Relaxed crystal structures

BP4S3Br3 (P21/m), relaxed in r2SCAN+D4:
{"group": "P2_1/m", "cell": {"a": 6.314, "b": 10.611, "c": 8.868, "beta": 108.51}, "sites": [["B", "2e", 0.1813, 0.25, 0.2813], ["P", "2e", 0.128, 0.25, 0.8352], ["P", "2e", 0.2477, 0.25, 0.5163], ["P", "4f", 0.45, 0.1431, 0.8655], ["S", "2e", 0.9656, 0.25, 0.5887], ["S", "4f", 0.4308, 0.0956, 0.6315], ["Br", "2e", 0.4783, 0.25, 0.2421], ["Br", "4f", 0.0098, 0.0925, 0.2019]]}

POBr3 (Pnma), relaxed in r2SCAN+D4:
{"group": "Pnma", "cell": {"a": 9.271, "b": 9.815, "c": 6.172}, "sites": [["P", "4c", 0.3066, 0.25, 0.8715], ["O", "4c", 0.1638, 0.25, 0.974], ["Br", "4c", 0.4819, 0.25, 0.1054], ["Br", "8d", 0.3438, 0.0736, 0.6649]]}

P2NBr7 (Amm2), relaxed in r2SCAN+D4:
{"group": "Amm2", "cell": {"a": 9.72, "b": 10.678, "c": 6.761}, "sites": [["N", "2a", 0, 0, 0], ["P", "4c", 0.1522, 0, 0.9199], ["Br", "4c", 0.3005, 0, 0.1678], ["Br", "8f", 0.1963, 0.1631, 0.7352], ["Br", "2b", 0.5, 0, 0.4824]]}

(P3N3Br6)(Br2) (Cm), relaxed in r2SCAN+D4:
{"group": "Cm", "cell": {"a": 12.01, "b": 11.743, "c": 6.431, "beta": 116.42}, "sites": [["N", "2a", 0.1232, 0, 0.2362], ["N", "4b", 0.9396, 0.1163, 0.8882], ["P", "2a", 0.8714, 0, 0.777], ["P", "4b", 0.069, 0.1196, 0.1136], ["Br", "2a", 0.6895, 0, 0.7786], ["Br", "2a", 0.8207, 0, 0.4063], ["Br", "4b", 0.0573, 0.2302, 0.3734], ["Br", "4b", 0.2079, 0.2016, 0.0339], ["Br", "2a", 0.3112, 0, 0.6278], ["Br", "2a", 0.4778, 0, 1.0014]]}

(P3N3Br6)(Br2) (Cm), relaxed in r2SCAN+rVV10:
{"group": "Cm", "cell": {"a": 11.84, "b": 11.608, "c": 6.37, "beta": 116.07}, "sites": [["N", "2a", 0.1232, 0, 0.2362], ["N", "4b", 0.9376, 0.1178, 0.8875], ["P", "2a", 0.8695, 0, 0.774], ["P", "4b", 0.0689, 0.1212, 0.1128], ["Br", "2a", 0.6841, 0, 0.771], ["Br", "2a", 0.8218, 0, 0.4014], ["Br", "4b", 0.0587, 0.2333, 0.3763], ["Br", "4b", 0.2098, 0.2028, 0.0302], ["Br", "2a", 0.3097, 0, 0.6248], ["Br", "2a", 0.4761, 0, 0.0037]]}

(P3N3Br2Cl4)(Br2) (Cm), relaxed in r2SCAN+D4:
{"group": "Cm", "cell": {"a": 11.304, "b": 11.604, "c": 6.201, "beta": 115.93}, "sites": [["N", "2a", 0.1232, 0, 0.2362], ["N", "4b", 0.9162, 0.1174, 0.9048], ["P", "2a", 0.8484, 0, 0.781], ["P", "4b", 0.0576, 0.1207, 0.1245], ["Br", "2a", 0.6464, 0, 0.7403], ["Br", "2a", 0.8166, 0, 0.4073], ["Cl", "4b", 0.0515, 0.2179, 0.3844], ["Cl", "4b", 0.1812, 0.2087, 0.0347], ["Br", "2a", 0.3058, 0, 0.6787], ["Br", "2a", 0.4519, 0, 0.0851]]}

(P3N3Br2Cl4)(Br2) (Cm), relaxed in r2SCAN+D4:
{"group": "Cm", "cell": {"a": 11.382, "b": 11.467, "c": 6.136, "beta": 113.48}, "sites": [["N", "2a", 0.1232, 0, 0.2362], ["N", "4b", 0.928, 0.1187, 0.9031], ["P", "2a", 0.8567, 0, 0.7977], ["P", "4b", 0.059, 0.1224, 0.1298], ["Cl", "2a", 0.6859, 0, 0.8218], ["Cl", "2a", 0.8026, 0, 0.4451], ["Br", "4b", 0.0366, 0.2222, 0.412], ["Cl", "4b", 0.1868, 0.216, 0.0576], ["Br", "2a", 0.3048, 0, 0.6544], ["Br", "2a", 0.4547, 0, 0.0478]]}

PSBr3 (Pnma), relaxed in r2SCAN+D4:
{"group": "Pnma", "cell": {"a": 10.364, "b": 9.791, "c": 6.655}, "sites": [["P", "4c", 0.3022, 0.25, 0.8582], ["S", "4c", 0.1382, 0.25, 0.9905], ["Br", "4c", 0.471, 0.25, 0.0596], ["Br", "8d", 0.334, 0.0708, 0.6653]]}

P3N3Br6 (Cm), relaxed in r2SCAN+D4:
{"group": "Cm", "cell": {"a": 7.81, "b": 13.417, "c": 6.691, "beta": 111.78}, "sites": [["N", "2a", 0.1756, 0, 0.902], ["N", "4b", 0.8644, 0.1016, -0.1296], ["P", "2a", 0.7606, 0, -0.1287], ["P", "4b", 0.0701, 0.1029, 0.8798], ["Br", "2a", 0.4996, 0, 0.5953], ["Br", "2a", 0.6725, 0, 0.1453], ["Br", "4b", 0.0779, 0.1813, 0.5965], ["Br", "4b", 0.2352, 0.1989, 0.1437]]}

(P3N3Br2Cl4)(Br2) (Cm), relaxed in r2SCAN+D4:
{"group": "Cm", "cell": {"a": 11.297, "b": 11.539, "c": 6.288, "beta": 116.56}, "sites": [["N", "2a", 0.1232, 0, 0.2362], ["N", "4b", 0.915, 0.1179, 0.9048], ["P", "2a", 0.8502, 0, 0.7764], ["P", "4b", 0.0584, 0.1216, 0.1226], ["Cl", "2a", 0.6603, 0, 0.7113], ["Cl", "2a", 0.8353, 0, 0.4455], ["Cl", "4b", 0.053, 0.2193, 0.3798], ["Br", "4b", 0.1942, 0.2151, 0.0271], ["Br", "2a", 0.3187, 0, 0.6617], ["Br", "2a", 0.4774, 0, 0.0584]]}

(P3N3Br2Cl4)(Br2) (P1), relaxed in r2SCAN+D4:
{"group": "P1", "cell": {"a": 8.896, "b": 7.706, "c": 6.147, "alpha": 65.33, "beta": 89.46, "gamma": 85.69}, "sites": [["N", "1a", 0.148, 0.107, 0], ["N", "1a", 0.8425, 0.1243, 0.004], ["N", "1a", 0.0001, 0.8235, -0.0342], ["P", "1a", 0.8425, 0.9287, -0.0223], ["P", "1a", -0.0082, 0.2228, 0.0028], ["P", "1a", 0.1553, 0.9057, -0.019], ["Cl", "1a", 0.7237, 0.7505, 0.2441], ["Cl", "1a", 0.7172, 0.9686, 0.6888], ["Br", "1a", -0.0056, 0.3045, 0.2997], ["Br", "1a", 0.2913, 0.6952, 0.2794], ["Cl", "1a", -0.0149, 0.4803, 0.7224], ["Cl", "1a", 0.278, 0.927, 0.6985], ["Br", "1a", 0.3827, 0.3091, -0.0705], ["Br", "1a", 0.5732, 0.5185, -0.1562]]}

(P3N3Br2Cl4)(Br2) (Cm), relaxed in r2SCAN+D4:
{"group": "Cm", "cell": {"a": 13.148, "b": 10.746, "c": 6.193, "beta": 124.46}, "sites": [["P", "2a", 0.12, 0, 0], ["N", "4b", 0.0508, 0.1269, -0.0327], ["P", "4b", 0.9277, 0.1285, -0.0386], ["N", "2a", 0.8813, 0, -0.0005], ["Cl", "2a", 0.2837, 0, 0.3502], ["Cl", "2a", 0.1726, 0, 0.7544], ["Br", "4b", 0.9498, 0.256, 0.2561], ["Cl", "4b", 0.7935, 0.2058, 0.6226], ["Br", "4b", 0.0955, 0.3922, -0.0891]]}
